Relaxed structures from a DFT study of the fcc Cu(111) / 7 atomic planes of N-terminated rock-salt TiN(111) / hcp Ru(0001) junction

They can include metastable forms and reference structures, such as a clean host or a free molecule. Learned potentials proposed many of the starting structures, and made any amorphous part.

The stack (Cu63N36Ru60Ti27), relaxed in r2SCAN under constraints:
186
Lattice="9.2004 0 0 -4.6002 7.9677 0 0 0 41" pbc="T T F"
Cu 5.308 0.204 6.5
Cu 2.831 0.817 6.5
Cu 0.354 1.43 6.5
Cu 7.077 2.043 6.5
Cu 4.6 2.656 6.5
Cu 2.123 3.269 6.5
Cu -0.354 3.882 6.5
Cu 6.369 4.495 6.5
Cu 3.892 5.108 6.5
Cu 1.415 5.72 6.5
Cu -1.062 6.333 6.5
Cu -3.539 6.946 6.5
Cu 3.185 7.559 6.5
Cu 1.415 0.409 8.551
Cu 8.139 1.022 8.551
Cu 5.662 1.634 8.551
Cu 3.185 2.247 8.551
Cu 0.708 2.86 8.551
Cu -1.769 3.473 8.551
Cu 4.954 4.086 8.551
Cu 2.477 4.699 8.551
Cu 0 5.312 8.551
Cu -2.477 5.925 8.551
Cu 4.246 6.538 8.551
Cu 1.769 7.151 8.551
Cu -0.708 7.763 8.551
Cu 9.194 0 10.578
Cu 6.701 0.596 10.593
Cu 4.231 1.233 10.607
Cu 1.757 1.86 10.592
Cu -0.737 2.448 10.582
Cu 6.005 3.049 10.607
Cu 3.545 3.676 10.608
Cu 1.055 4.292 10.585
Cu -1.42 4.902 10.583
Cu 5.324 5.508 10.591
Cu 2.839 6.11 10.583
Cu 0.346 6.738 10.585
Cu -2.122 7.375 10.582
Cu 0.316 1.437 12.612
Cu -0.354 3.86 12.623
Cu 1.428 5.747 12.625
Cu -1.103 6.344 12.623
Cu -3.536 6.975 12.612
Cu 3.192 7.537 12.614
Cu 5.239 0.203 12.663
Cu 2.764 0.884 12.664
Cu 7.04 1.965 12.667
Cu 4.589 2.656 12.717
Cu 2.142 3.326 12.664
Cu 6.39 4.447 12.659
Cu 3.966 5.126 12.664
Cu -0.005 0.015 14.563
Cu 0.758 2.799 14.612
Cu -1.687 3.288 14.632
Cu 2.593 4.892 14.637
Cu -0.009 5.325 14.589
Cu -2.589 5.911 14.609
Cu 1.8 7.255 14.614
Cu -0.939 7.787 14.636
Cu 5.574 1.58 14.781
Cu 3.156 2.351 14.785
Cu 5.031 4.049 14.773
N 4.594 2.683 16.348
N -0.007 0.029 16.431
N 3.062 0.031 16.439
N 6.126 0.053 16.373
N -1.542 2.686 16.44
N 1.548 2.671 16.375
N 3.059 5.338 16.438
N 6.105 5.329 16.379
N -0.006 5.34 16.48
Ti 1.528 0.899 17.316
Ti 7.672 0.921 17.316
Ti 0 3.563 17.312
Ti 3.052 3.574 17.35
Ti -1.55 6.223 17.311
Ti 1.529 6.237 17.314
Ti 4.581 6.232 17.315
Ti 4.595 0.906 17.352
Ti 6.134 3.576 17.352
N 0.002 1.801 18.656
N 3.06 1.809 18.656
N 6.118 1.796 18.656
N 1.526 4.444 18.666
N -1.551 4.462 18.666
N 4.6 4.45 18.656
N -3.078 7.103 18.657
N 0.003 7.118 18.667
N 3.053 7.12 18.656
Ti -0.008 0.03 19.86
Ti 3.06 0.035 19.858
Ti 6.133 0.035 19.856
Ti -1.544 2.686 19.858
Ti 1.527 2.678 19.855
Ti 4.592 2.686 19.867
Ti -3.081 5.346 19.855
Ti -0.007 5.342 19.856
Ti 3.063 5.341 19.858
N 1.524 0.919 21.047
N 4.597 0.918 21.049
N 7.66 0.912 21.048
N -0.004 3.576 21.045
N 3.058 3.567 21.049
N 6.124 3.577 21.049
N -1.541 6.223 21.045
N 1.522 6.231 21.045
N 4.596 6.23 21.047
Ti -0.01 1.798 22.287
Ti 3.062 1.803 22.301
Ti 6.124 1.803 22.297
Ti -1.539 4.459 22.299
Ti 1.525 4.459 22.296
Ti 4.593 4.456 22.298
Ti -3.078 7.12 22.287
Ti -0.007 7.113 22.297
Ti 3.065 7.114 22.29
N 3.06 0.03 23.154
N -1.538 2.689 23.155
N 3.058 5.344 23.155
N -0.006 0.033 23.427
N 4.594 2.689 23.425
N -0.006 5.345 23.423
N 6.127 0.033 23.518
N 1.526 2.69 23.518
N -3.073 5.346 23.518
Ru 7.678 0.032 25.001
Ru 0.751 1.35 25.002
Ru 5.357 1.377 25.006
Ru 3.077 2.688 25.003
Ru 0.756 4.033 25.005
Ru 5.352 4.007 25.005
Ru -1.522 5.344 25.003
Ru -3.844 6.69 25.003
Ru 0.752 6.662 25.005
Ru 3.062 0.035 25.111
Ru -1.539 2.692 25.111
Ru 3.061 5.347 25.111
Ru 1.509 0.03 27.148
Ru -0.756 1.351 27.148
Ru 3.831 1.385 27.148
Ru 6.109 2.685 27.15
Ru -0.769 4.041 27.148
Ru 3.844 4.007 27.149
Ru 1.509 5.341 27.15
Ru -0.756 6.663 27.149
Ru 3.831 6.697 27.147
Ru 6.128 0.037 27.157
Ru 1.528 2.693 27.156
Ru -3.072 5.349 27.157
Ru 3.066 0.038 29.336
Ru 7.664 0.04 29.309
Ru 0.766 1.367 29.308
Ru 5.363 1.364 29.309
Ru -1.535 2.694 29.336
Ru 3.064 2.696 29.309
Ru 0.762 4.02 29.309
Ru 5.366 4.023 29.309
Ru -1.536 5.352 29.309
Ru 3.066 5.35 29.336
Ru -3.838 6.676 29.309
Ru 0.766 6.678 29.309
Ru 1.529 0.04 31.461
Ru 6.129 0.04 31.461
Ru -0.771 1.367 31.461
Ru 3.829 1.367 31.461
Ru 1.529 2.695 31.461
Ru 6.129 2.695 31.461
Ru -0.771 4.023 31.461
Ru 3.829 4.023 31.461
Ru -3.071 5.351 31.461
Ru 1.529 5.351 31.461
Ru -0.771 6.679 31.461
Ru 3.829 6.679 31.461
Ru 3.062 0.04 33.613
Ru 7.662 0.04 33.613
Ru 0.762 1.367 33.613
Ru 5.362 1.367 33.613
Ru -1.538 2.695 33.613
Ru 3.062 2.695 33.613
Ru 0.762 4.023 33.613
Ru 5.362 4.023 33.613
Ru -1.538 5.351 33.613
Ru 3.062 5.351 33.613
Ru -3.838 6.679 33.613
Ru 0.762 6.679 33.613

The stack (Cu63N36Ru60Ti27), relaxed in r2SCAN under constraints:
186
Lattice="9.2004 0 0 -4.6002 7.9677 0 0 0 41" pbc="T T F"
Cu 5.308 0.204 6.5
Cu 2.831 0.817 6.5
Cu 0.354 1.43 6.5
Cu 7.077 2.043 6.5
Cu 4.6 2.656 6.5
Cu 2.123 3.269 6.5
Cu -0.354 3.882 6.5
Cu 6.369 4.495 6.5
Cu 3.892 5.108 6.5
Cu 1.415 5.72 6.5
Cu -1.062 6.333 6.5
Cu -3.539 6.946 6.5
Cu 3.185 7.559 6.5
Cu 1.415 0.409 8.551
Cu 8.139 1.022 8.551
Cu 5.662 1.634 8.551
Cu 3.185 2.247 8.551
Cu 0.708 2.86 8.551
Cu -1.769 3.473 8.551
Cu 4.954 4.086 8.551
Cu 2.477 4.699 8.551
Cu 0 5.312 8.551
Cu -2.477 5.925 8.551
Cu 4.246 6.538 8.551
Cu 1.769 7.151 8.551
Cu -0.708 7.763 8.551
Cu 0.018 0.002 10.595
Cu 6.723 0.622 10.583
Cu 4.24 1.222 10.594
Cu 1.771 1.841 10.603
Cu -0.704 2.445 10.599
Cu 6.006 3.052 10.596
Cu 3.513 3.676 10.586
Cu 1.051 4.292 10.601
Cu -1.428 4.882 10.608
Cu 5.309 5.502 10.579
Cu 2.825 6.15 10.574
Cu 0.335 6.749 10.58
Cu -2.117 7.339 10.589
Cu 5.333 0.223 12.639
Cu 2.822 0.767 12.642
Cu 4.53 2.685 12.636
Cu 3.844 5.148 12.582
Cu 1.434 5.768 12.598
Cu -3.538 6.884 12.633
Cu 3.233 7.591 12.628
Cu 0.376 1.419 12.67
Cu 7.084 2.062 12.656
Cu 2.087 3.318 12.703
Cu -0.352 3.869 12.676
Cu 6.305 4.465 12.681
Cu -1.051 6.276 12.667
Cu 1.338 0.226 14.639
Cu 5.597 1.764 14.615
Cu 3.089 2.155 14.618
Cu 4.666 4.246 14.636
Cu 1.91 7.17 14.611
Cu -0.622 7.679 14.617
Cu 8.093 1.052 14.714
Cu -1.788 3.559 14.736
Cu 0.313 5.225 14.66
Cu -2.467 5.88 14.696
Cu 0.674 2.756 14.766
N -0.504 2.143 16.364
N 2.566 2.161 16.446
N -2.028 4.813 16.373
N 1.031 4.798 16.406
N 4.126 4.791 16.401
N -3.547 7.459 16.406
N 2.584 7.47 16.391
N 5.648 2.148 16.476
N -0.5 7.463 16.492
Ti 1.048 1.247 17.348
Ti 4.111 1.265 17.326
Ti -0.498 3.919 17.321
Ti 2.579 3.943 17.296
Ti 1.049 6.573 17.311
Ti 4.116 6.559 17.264
Ti 7.174 1.249 17.38
Ti 5.636 3.912 17.353
Ti -2.024 6.571 17.378
N 2.576 5.686 18.647
N 2.565 0.379 18.681
N 5.644 0.381 18.68
N 8.715 0.381 18.658
N 1.028 3.043 18.663
N 4.112 3.044 18.676
N 7.183 3.04 18.668
N -0.488 5.684 18.673
N 5.637 5.698 18.663
Ti -0.493 2.16 19.87
Ti 2.576 2.157 19.859
Ti 5.645 2.153 19.874
Ti -2.023 4.796 19.87
Ti 1.032 4.805 19.855
Ti 4.111 4.816 19.861
Ti -3.576 7.465 19.866
Ti -0.488 7.471 19.871
Ti 2.584 7.457 19.858
N 2.573 3.926 21.05
N 1.038 1.265 21.055
N 4.11 1.264 21.056
N 7.176 1.27 21.057
N -0.486 3.921 21.058
N 5.639 3.92 21.057
N -2.024 6.584 21.054
N 1.039 6.573 21.052
N 4.109 6.575 21.055
Ti 2.576 0.382 22.312
Ti 5.64 0.378 22.302
Ti 8.704 0.38 22.303
Ti 1.037 3.033 22.304
Ti 4.111 3.039 22.297
Ti 7.179 3.039 22.31
Ti -0.488 5.693 22.311
Ti 2.583 5.693 22.294
Ti 5.636 5.691 22.298
N 2.577 2.154 23.162
N -2.026 4.811 23.164
N 2.572 7.461 23.165
N -0.49 2.149 23.432
N 4.108 4.805 23.434
N -0.491 7.462 23.43
N 5.642 2.15 23.528
N 1.043 4.807 23.525
N -3.557 7.463 23.525
Ru 0.267 0.837 25.013
Ru 4.872 0.811 25.015
Ru 7.193 2.154 25.012
Ru 0.272 3.466 25.014
Ru 4.867 3.493 25.012
Ru 2.594 4.812 25.009
Ru 0.268 6.148 25.016
Ru 4.872 6.122 25.014
Ru -2.007 7.466 25.013
Ru 2.577 2.151 25.12
Ru -2.023 4.808 25.121
Ru 2.576 7.463 25.122
Ru 3.345 0.803 27.157
Ru 7.959 0.837 27.158
Ru 1.023 2.159 27.158
Ru 5.643 2.151 27.164
Ru -1.255 3.458 27.157
Ru 3.358 3.493 27.156
Ru 1.042 4.807 27.165
Ru 5.624 4.814 27.157
Ru -1.241 6.149 27.159
Ru 3.345 6.115 27.156
Ru -3.557 7.463 27.164
Ru 1.023 7.471 27.159
Ru 0.279 0.822 29.318
Ru 4.875 0.825 29.319
Ru 7.177 2.149 29.318
Ru 2.578 2.151 29.345
Ru 0.275 3.481 29.318
Ru 4.879 3.478 29.317
Ru -2.022 4.807 29.344
Ru 2.577 4.805 29.317
Ru 0.279 6.134 29.318
Ru 4.875 6.137 29.318
Ru -2.023 7.461 29.318
Ru 2.578 7.463 29.345
Ru 3.34 0.823 31.47
Ru 7.94 0.823 31.47
Ru 1.039 2.151 31.47
Ru 5.64 2.151 31.47
Ru -1.261 3.479 31.47
Ru 3.34 3.479 31.47
Ru 1.039 4.807 31.47
Ru 5.64 4.807 31.47
Ru -1.261 6.134 31.47
Ru 3.339 6.134 31.47
Ru -3.561 7.462 31.47
Ru 1.039 7.462 31.47
Ru 0.273 0.823 33.622
Ru 4.873 0.823 33.622
Ru 2.573 2.151 33.622
Ru 7.173 2.151 33.622
Ru 0.273 3.479 33.622
Ru 4.873 3.479 33.622
Ru -2.027 4.807 33.622
Ru 2.573 4.807 33.622
Ru 0.273 6.134 33.622
Ru 4.873 6.134 33.622
Ru -2.027 7.462 33.622
Ru 2.573 7.462 33.622

The stack (Cu65N36Ru59Ti27), relaxed in r2SCAN under constraints:
187
Lattice="9.2004 0 0 -4.6002 7.9677 0 0 0 41" pbc="T T F"
Cu 5.308 0.204 6.5
Cu 2.831 0.817 6.5
Cu 0.354 1.43 6.5
Cu 7.077 2.043 6.5
Cu 4.6 2.656 6.5
Cu 2.123 3.269 6.5
Cu -0.354 3.882 6.5
Cu 6.369 4.495 6.5
Cu 3.892 5.108 6.5
Cu 1.415 5.72 6.5
Cu -1.062 6.333 6.5
Cu -3.539 6.946 6.5
Cu 3.185 7.559 6.5
Cu 1.415 0.409 8.551
Cu 8.139 1.022 8.551
Cu 5.662 1.634 8.551
Cu 3.185 2.247 8.551
Cu 0.708 2.86 8.551
Cu -1.769 3.473 8.551
Cu 4.954 4.086 8.551
Cu 2.477 4.699 8.551
Cu 0 5.312 8.551
Cu -2.477 5.925 8.551
Cu 4.246 6.538 8.551
Cu 1.769 7.151 8.551
Cu -0.708 7.763 8.551
Cu 6.708 0.605 10.587
Cu 4.228 1.233 10.596
Cu 1.759 1.84 10.6
Cu -0.714 2.434 10.596
Cu 6.012 3.058 10.591
Cu 3.538 3.687 10.587
Cu 1.059 4.288 10.584
Cu -1.411 4.893 10.585
Cu 5.32 5.518 10.594
Cu 2.831 6.13 10.586
Cu 0.346 6.74 10.584
Cu -2.125 7.358 10.599
Cu 4.599 7.961 10.601
Cu 5.252 0.215 12.633
Cu 7.049 2.016 12.646
Cu 4.586 2.685 12.646
Cu 2.142 3.291 12.639
Cu -0.341 3.842 12.633
Cu 6.39 4.472 12.638
Cu 3.923 5.143 12.639
Cu 1.412 5.729 12.627
Cu -1.071 6.306 12.634
Cu 3.16 7.574 12.642
Cu 2.797 0.838 12.676
Cu 0.345 1.407 12.677
Cu -3.521 6.955 12.67
Cu 2.541 4.771 14.628
Cu 0.013 5.241 14.62
Cu 1.684 7.208 14.626
Cu 8.097 1.074 14.734
Cu 5.589 1.655 14.68
Cu 3.237 2.269 14.721
Cu 0.823 2.837 14.659
Cu -1.739 3.41 14.666
Cu 4.986 4.121 14.695
Cu -2.504 5.835 14.691
Cu 4.208 6.639 14.67
Cu -0.801 7.689 14.651
Cu 1.407 0.384 14.819
N 1.483 2.279 16.42
N 4.537 2.278 16.372
N 7.598 2.293 16.386
N 6.038 4.927 16.387
N -1.615 7.594 16.428
N 4.531 7.61 16.386
N -0.083 4.938 16.497
N 3.008 4.93 16.481
N 1.464 7.607 16.481
Ti 1.465 4.064 17.346
Ti -0.077 1.404 17.357
Ti 3.014 1.408 17.385
Ti 6.059 1.397 17.422
Ti -1.602 4.043 17.408
Ti 4.538 4.051 17.431
Ti -3.129 6.69 17.36
Ti -0.064 6.707 17.357
Ti 2.987 6.704 17.354
N 1.454 0.515 18.688
N 4.526 0.523 18.694
N 7.605 0.52 18.687
N -0.069 3.161 18.693
N 3 3.155 18.698
N 6.058 3.172 18.694
N -1.625 5.823 18.692
N 1.465 5.828 18.692
N 4.54 5.829 18.696
Ti 1.453 2.294 19.875
Ti 4.548 2.283 19.918
Ti 7.577 2.288 19.901
Ti 2.978 4.941 19.885
Ti 6.07 4.925 19.91
Ti -0.068 4.956 19.879
Ti -1.605 7.598 19.875
Ti 1.457 7.591 19.879
Ti 4.514 7.596 19.875
N -0.067 1.396 21.074
N 2.987 1.402 21.074
N 6.052 1.391 21.093
N 4.546 4.046 21.1
N -1.604 4.069 21.088
N 1.466 4.055 21.073
N -3.144 6.716 21.066
N -0.058 6.706 21.071
N 2.995 6.715 21.073
Ti 1.44 0.525 22.339
Ti 4.519 0.518 22.33
Ti 7.594 0.521 22.314
Ti -0.068 3.184 22.295
Ti -1.606 5.832 22.347
Ti 1.471 5.819 22.301
Ti 3.022 3.159 22.352
Ti 4.556 5.809 22.356
Ti 6.021 3.195 22.506
N 7.603 2.288 23.195
N 3.01 4.936 23.197
N -1.62 7.603 23.176
N 4.502 2.257 23.441
N -0.062 4.933 23.44
N 4.515 7.597 23.437
N 1.45 2.294 23.537
N 6.074 4.991 23.485
N 1.468 7.595 23.547
Ru 0.67 0.939 25.032
Ru 5.265 1.01 24.99
Ru 3.019 2.292 25.023
Ru 0.664 3.629 25.012
Ru -1.651 4.926 25.013
Ru 0.671 6.246 25.017
Ru 5.278 6.249 25.04
Ru 2.999 7.6 25.011
Ru 7.539 2.304 25.14
Ru 3.007 4.916 25.145
Ru -1.624 7.593 25.129
Ru 3.773 0.978 27.14
Ru 6.021 4.901 27.15
Ru 8.34 0.933 27.159
Ru 1.442 2.279 27.17
Ru 6.014 2.298 27.188
Ru -0.85 3.622 27.157
Ru 3.768 3.585 27.168
Ru 1.426 4.942 27.154
Ru -0.852 6.244 27.156
Ru 3.764 6.271 27.155
Ru -3.173 7.604 27.163
Ru 1.441 7.595 27.173
Ru 5.277 0.95 29.33
Ru 0.675 0.951 29.317
Ru 2.979 2.277 29.325
Ru 7.578 2.282 29.344
Ru 0.678 3.608 29.309
Ru 5.272 3.606 29.305
Ru -1.625 4.933 29.307
Ru 2.982 4.933 29.345
Ru 0.676 6.263 29.317
Ru 5.281 6.26 29.311
Ru -1.621 7.591 29.336
Ru 2.977 7.586 29.31
Ru 3.743 0.952 31.467
Ru 8.344 0.952 31.467
Ru 1.443 2.28 31.467
Ru 6.043 2.28 31.467
Ru -0.857 3.608 31.467
Ru 3.743 3.608 31.467
Ru 1.443 4.936 31.467
Ru 6.043 4.936 31.467
Ru -0.857 6.263 31.467
Ru 3.743 6.263 31.467
Ru -3.157 7.591 31.467
Ru 1.443 7.591 31.467
Ru 0.677 0.952 33.619
Ru 5.277 0.952 33.619
Ru 2.977 2.28 33.619
Ru 7.577 2.28 33.619
Ru 0.677 3.608 33.619
Ru 5.277 3.608 33.619
Ru -1.623 4.936 33.619
Ru 2.977 4.936 33.619
Ru 0.677 6.263 33.619
Ru 5.277 6.263 33.619
Ru -1.623 7.591 33.619
Ru 2.977 7.591 33.619

One of the parted halves (Cu65), relaxed in r2SCAN with the first 26 atoms held:
65
Lattice="9.2004 0 0 -4.6002 7.9677 0 0 0 41" pbc="T T F"
Cu 5.308 0.204 6.5
Cu 2.831 0.817 6.5
Cu 0.354 1.43 6.5
Cu 7.077 2.043 6.5
Cu 4.6 2.656 6.5
Cu 2.123 3.269 6.5
Cu -0.354 3.882 6.5
Cu 6.369 4.495 6.5
Cu 3.892 5.108 6.5
Cu 1.415 5.72 6.5
Cu -1.062 6.333 6.5
Cu -3.539 6.946 6.5
Cu 3.185 7.559 6.5
Cu 1.415 0.409 8.551
Cu 8.139 1.022 8.551
Cu 5.662 1.634 8.551
Cu 3.185 2.247 8.551
Cu 0.708 2.86 8.551
Cu -1.769 3.473 8.551
Cu 4.954 4.086 8.551
Cu 2.477 4.699 8.551
Cu 0 5.312 8.551
Cu -2.477 5.925 8.551
Cu 4.246 6.538 8.551
Cu 1.769 7.151 8.551
Cu -0.708 7.763 8.551
Cu 9.198 0.002 10.597
Cu 6.722 0.615 10.596
Cu 4.245 1.228 10.596
Cu 1.768 1.84 10.595
Cu -0.709 2.453 10.596
Cu 6.014 3.067 10.597
Cu 3.535 3.68 10.596
Cu 1.058 4.292 10.596
Cu -1.418 4.906 10.596
Cu 5.305 5.518 10.597
Cu 2.829 6.13 10.597
Cu 0.352 6.744 10.596
Cu -2.126 7.357 10.596
Cu 5.306 0.21 12.641
Cu 2.829 0.82 12.641
Cu 0.352 1.435 12.642
Cu 7.075 2.047 12.642
Cu 4.596 2.661 12.641
Cu 2.119 3.273 12.642
Cu -0.358 3.887 12.642
Cu 6.367 4.499 12.642
Cu 3.89 5.111 12.642
Cu 1.411 5.724 12.642
Cu -1.066 6.338 12.642
Cu -3.543 6.951 12.643
Cu 3.181 7.562 12.643
Cu 1.412 0.412 14.668
Cu 8.136 1.025 14.669
Cu 5.658 1.639 14.668
Cu 3.183 2.251 14.667
Cu 0.703 2.864 14.667
Cu -1.773 3.477 14.668
Cu 4.951 4.09 14.668
Cu 2.473 4.703 14.667
Cu -0.004 5.316 14.668
Cu -2.48 5.929 14.668
Cu 4.243 6.542 14.669
Cu 1.765 7.154 14.668
Cu -0.71 7.769 14.668

One of the parted halves (N36Ru60Ti27), relaxed in r2SCAN with the first 24 atoms held:
123
Lattice="9.2004 0 0 -4.6002 7.9677 0 0 0 41" pbc="T T F"
Ru -0.055 0.573 31.499
Ru 4.545 0.573 31.499
Ru 2.245 1.901 31.499
Ru 6.845 1.901 31.499
Ru -0.055 3.229 31.499
Ru 4.545 3.229 31.499
Ru -2.355 4.557 31.499
Ru 2.245 4.557 31.499
Ru -0.055 5.885 31.499
Ru 4.545 5.885 31.499
Ru -2.355 7.213 31.499
Ru 2.245 7.213 31.499
Ru 1.478 0.573 33.651
Ru 6.078 0.573 33.651
Ru -0.822 1.901 33.651
Ru 3.778 1.901 33.651
Ru 1.478 3.229 33.651
Ru 6.078 3.229 33.651
Ru -0.822 4.557 33.651
Ru 3.778 4.557 33.651
Ru -3.122 5.885 33.651
Ru 1.478 5.885 33.651
Ru -0.822 7.213 33.651
Ru 3.778 7.213 33.651
N -0.819 1.906 16.511
N 2.247 1.906 16.507
N 5.314 1.906 16.51
N -2.352 4.561 16.507
N 0.714 4.561 16.51
N 3.781 4.561 16.511
N -3.886 7.217 16.51
N -0.819 7.217 16.511
N 2.247 7.217 16.508
Ti 0.715 1.02 17.214
Ti 3.781 1.02 17.214
Ti 6.848 1.02 17.214
Ti -0.819 3.676 17.214
Ti 2.248 3.676 17.214
Ti 5.315 3.676 17.214
Ti -2.353 6.331 17.214
Ti 0.715 6.332 17.214
Ti 3.781 6.332 17.214
N 2.244 0.139 18.759
N 5.319 0.135 18.759
N 8.378 0.13 18.759
N 0.719 2.791 18.759
N 3.778 2.786 18.759
N 6.845 2.794 18.759
N -0.822 5.442 18.759
N 5.319 5.447 18.759
N 2.244 5.451 18.759
Ti 2.248 1.905 19.846
Ti -2.353 4.56 19.849
Ti 2.247 7.217 19.847
Ti -0.819 1.904 19.861
Ti 5.315 1.905 19.859
Ti 0.715 4.561 19.859
Ti 3.782 4.561 19.861
Ti -3.886 7.217 19.86
Ti -0.819 7.215 19.861
N 0.718 1.017 21.074
N 3.78 1.024 21.074
N 6.843 1.017 21.075
N -0.82 3.68 21.075
N 2.243 3.673 21.075
N 5.318 3.672 21.074
N -2.357 6.329 21.075
N 0.718 6.328 21.074
N 3.781 6.336 21.074
Ti 2.243 0.134 22.342
Ti 5.318 0.134 22.344
Ti 8.381 0.128 22.344
Ti 0.717 2.791 22.343
Ti 3.781 2.786 22.344
Ti 6.843 2.79 22.342
Ti -0.82 5.441 22.344
Ti 2.243 5.447 22.342
Ti 5.319 5.447 22.343
N -0.819 1.905 23.191
N 3.781 4.561 23.191
N -0.819 7.216 23.191
N 5.314 1.903 23.448
N 0.714 4.559 23.448
N -3.886 7.215 23.448
N 2.248 1.903 23.537
N -2.353 4.559 23.536
N 2.248 7.215 23.536
Ru 1.477 0.564 25.047
Ru 6.074 0.588 25.047
Ru 3.798 1.905 25.045
Ru 1.474 3.244 25.046
Ru 6.078 3.22 25.048
Ru -0.802 4.561 25.045
Ru -3.126 5.899 25.047
Ru 1.477 5.876 25.048
Ru 3.798 7.217 25.046
Ru -0.818 1.903 25.149
Ru 3.782 4.559 25.149
Ru -0.818 7.215 25.149
Ru -0.05 0.553 27.187
Ru 4.565 0.587 27.188
Ru 2.248 1.902 27.19
Ru 6.83 1.911 27.189
Ru -0.035 3.243 27.188
Ru 4.55 3.209 27.187
Ru -2.352 4.558 27.189
Ru 2.229 4.567 27.188
Ru -0.05 5.865 27.187
Ru 4.565 5.899 27.188
Ru -2.371 7.223 27.188
Ru 2.248 7.214 27.189
Ru 1.481 0.576 29.348
Ru 6.085 0.573 29.347
Ru 3.782 1.9 29.348
Ru 1.485 3.229 29.347
Ru 6.081 3.232 29.348
Ru -0.818 4.556 29.348
Ru -3.115 5.885 29.347
Ru 1.481 5.888 29.348
Ru 3.782 7.211 29.348
Ru -0.816 1.902 29.37
Ru 3.784 4.558 29.37
Ru -0.816 7.214 29.37

One of the parted halves (Cu65N36Ti27), relaxed in r2SCAN with the first 26 atoms held:
128
Lattice="9.2004 0 0 -4.6002 7.9677 0 0 0 41" pbc="T T F"
Cu 5.308 0.204 6.5
Cu 2.831 0.817 6.5
Cu 0.354 1.43 6.5
Cu 7.077 2.043 6.5
Cu 4.6 2.656 6.5
Cu 2.123 3.269 6.5
Cu -0.354 3.882 6.5
Cu 6.369 4.495 6.5
Cu 3.892 5.108 6.5
Cu 1.415 5.72 6.5
Cu -1.062 6.333 6.5
Cu -3.539 6.946 6.5
Cu 3.185 7.559 6.5
Cu 1.415 0.409 8.551
Cu 8.139 1.022 8.551
Cu 5.662 1.634 8.551
Cu 3.185 2.247 8.551
Cu 0.708 2.86 8.551
Cu -1.769 3.473 8.551
Cu 4.954 4.086 8.551
Cu 2.477 4.699 8.551
Cu 0 5.312 8.551
Cu -2.477 5.925 8.551
Cu 4.246 6.538 8.551
Cu 1.769 7.151 8.551
Cu -0.708 7.763 8.551
Cu 0.009 -0.001 10.593
Cu 6.723 0.615 10.588
Cu 4.239 1.22 10.586
Cu 1.769 1.837 10.597
Cu -0.709 2.446 10.598
Cu 5.998 3.056 10.587
Cu 3.517 3.68 10.596
Cu 1.052 4.291 10.601
Cu -1.426 4.887 10.596
Cu 5.295 5.507 10.591
Cu 2.825 6.137 10.59
Cu 0.349 6.738 10.59
Cu -2.122 7.339 10.587
Cu 5.314 0.21 12.633
Cu 2.824 0.778 12.635
Cu 7.057 2.064 12.642
Cu 4.547 2.656 12.634
Cu 6.33 4.477 12.642
Cu 1.424 5.734 12.648
Cu -1.053 6.293 12.645
Cu -3.532 6.913 12.637
Cu 3.21 7.589 12.638
Cu 0.368 1.43 12.66
Cu 2.085 3.274 12.675
Cu -0.366 3.866 12.666
Cu 3.853 5.126 12.65
Cu 5.599 1.692 14.631
Cu 3.084 2.155 14.646
Cu 1.852 7.2 14.641
Cu -0.662 7.696 14.631
Cu 1.388 0.31 14.673
Cu 8.1 1.105 14.668
Cu -1.83 3.551 14.707
Cu 4.859 4.105 14.657
Cu 0.1 5.289 14.687
Cu -2.455 5.887 14.69
Cu 4.266 6.552 14.702
Cu 0.648 2.813 14.782
Cu 2.483 4.676 14.752
N -0.58 2.013 16.387
N -2.124 4.688 16.387
N 0.976 4.666 16.384
N 4.014 4.675 16.389
N -3.674 7.31 16.381
N 2.484 2.01 16.471
N 5.553 2.013 16.507
N -0.593 7.324 16.501
N 2.496 7.316 16.461
Ti -0.587 3.791 17.344
Ti 0.956 1.11 17.381
Ti 4.018 1.125 17.363
Ti 7.084 1.124 17.372
Ti 2.497 3.783 17.398
Ti 5.539 3.787 17.39
Ti -2.124 6.44 17.406
Ti 0.955 6.449 17.363
Ti 4.018 6.44 17.438
N 2.467 0.24 18.711
N 5.556 0.237 18.719
N 8.62 0.247 18.705
N 0.941 2.901 18.695
N 4.012 2.908 18.713
N 7.098 2.91 18.696
N -0.583 5.54 18.697
N 2.48 5.544 18.706
N 5.55 5.552 18.704
Ti -0.58 2.016 19.9
Ti 2.483 2.01 19.914
Ti 5.547 2.011 19.913
Ti -2.119 4.661 19.911
Ti 0.945 4.671 19.904
Ti 4.014 4.667 19.931
Ti -3.647 7.324 19.932
Ti -0.585 7.323 19.913
Ti 2.479 7.331 19.923
N 0.949 1.13 21.011
N 4.017 1.127 21.016
N 7.079 1.128 21.013
N -0.584 3.783 21.007
N 2.481 3.78 21.012
N 5.551 3.779 21.013
N -2.115 6.441 21.012
N 0.946 6.439 21.013
N 4.014 6.439 21.015
Ti 2.485 0.243 22.559
Ti 5.549 0.244 22.556
Ti 8.615 0.244 22.559
Ti 0.95 2.899 22.553
Ti 4.017 2.896 22.559
Ti 7.083 2.897 22.553
Ti -0.583 5.556 22.554
Ti 2.482 5.555 22.56
Ti 5.551 5.554 22.563
N -0.584 2.014 23.26
N 2.482 2.013 23.263
N 5.55 2.013 23.264
N -2.116 4.668 23.26
N 0.949 4.668 23.26
N 4.016 4.668 23.263
N -3.651 7.326 23.263
N -0.584 7.324 23.264
N 2.482 7.325 23.263
